Relaxed structures from a DFT study of the aqueous cleavage of the Si-O bond of Si(OSiH3)3-OSiH3 (a cluster model of SiO2) by OH⁻; 3 further explicit waters

They can include metastable forms and fragments. Learned potentials proposed many of the starting structures.

The reactants' complex (19 H, 8 O and 5 Si atoms, charge -1, singlet), relaxed in B3LYP-D4 in a continuum of water:
32
pbc="F F F"
Si -1.892 -0.868 -2.414
O -0.632 -0.564 -1.377
Si 0.083 0.646 -0.568
O 1.453 0.099 0.103
Si 2.91 -0.634 -0.2
O -0.915 1.144 0.608
Si -1.123 2.35 1.728
O 0.386 1.871 -1.576
Si 1.415 2.932 -2.305
O -0.744 -2.49 2.122
O 0.361 -3.15 -0.153
O 0.734 -0.534 3.028
O -2.803 -1.171 1.195
H -3.05 -0.019 -2.05
H -1.46 -0.563 -3.797
H -2.234 -2.3 -2.289
H 3.957 0.412 -0.244
H 3.188 -1.579 0.901
H 2.852 -1.341 -1.499
H -2.006 1.824 2.79
H 0.191 2.744 2.286
H -1.757 3.514 1.067
H 1.049 3.024 -3.736
H 1.277 4.258 -1.661
H 2.807 2.444 -2.165
H -0.927 -3.211 2.741
H 0.124 -2.389 -0.706
H -0.062 -2.936 0.744
H 0.161 -1.311 2.711
H 1.073 -0.148 2.206
H -2.035 -1.715 1.577
H -2.38 -0.34 0.929

The products' complex (19 H, 8 O and 5 Si atoms, charge -1, singlet), relaxed in B3LYP-D4 in a continuum of water:
32
pbc="F F F"
Si 2.932 -0.415 1.274
O 1.313 -0.45 0.992
Si -0.013 0.518 0.871
O -0.51 0.869 2.392
Si -0.868 0.209 3.855
O 0.491 1.952 0.25
Si 1.032 2.676 -1.125
O -0.241 -1.529 -1.999
Si 1.266 -2.189 -1.949
O -1.131 -0.185 -0.009
O -2.701 1.4 -1.463
O -2.941 -1.682 1.269
O -1.185 0.535 -3.673
H 3.488 -1.749 0.956
H 3.58 0.614 0.424
H 3.191 -0.098 2.701
H -0.531 -1.236 3.869
H -2.312 0.383 4.136
H -0.08 0.908 4.898
H 1.629 1.671 -2.037
H 2.059 3.675 -0.748
H -0.09 3.36 -1.81
H 2.329 -1.155 -1.846
H 1.419 -3.132 -0.811
H 1.451 -2.931 -3.22
H -0.593 -1.017 -1.184
H -2.155 0.804 -0.872
H -3.592 1.023 -1.448
H -2.253 -1.138 0.793
H -2.436 -2.383 1.706
H -1.774 0.917 -2.985
H -0.775 -0.225 -3.208

An intermediate (19 H, 8 O and 5 Si atoms, charge -1, singlet), relaxed in B3LYP-D4 in a continuum of water:
32
pbc="F F F"
Si 2.429 1.094 1.406
O 1.861 0.411 0.042
Si 0.232 0.089 -0.507
O -1.435 -0.293 -1.039
Si -2.243 0.156 -2.387
O 0.358 1.212 -1.747
Si 1.607 2.144 -2.268
O -0.385 0.586 0.995
Si -1.754 1.425 1.369
O 0.68 -1.521 -0.768
O -2.339 -2.389 0.588
O 1.881 -2.861 1.273
O -0.348 -1.827 2.606
H 3.903 1.239 1.257
H 2.18 0.266 2.616
H 1.872 2.45 1.658
H -1.532 -0.221 -3.638
H -2.533 1.612 -2.436
H -3.547 -0.561 -2.377
H 2.061 3.108 -1.236
H 1.098 2.915 -3.43
H 2.763 1.33 -2.719
H -2.054 2.445 0.336
H -2.927 0.534 1.534
H -1.5 2.108 2.661
H -0.05 -2.06 -1.104
H -2.103 -1.646 -0.012
H -1.704 -2.297 1.329
H 1.516 -2.41 0.47
H 1.847 -3.807 1.068
H 0.447 -2.29 2.255
H -0.281 -0.938 2.207
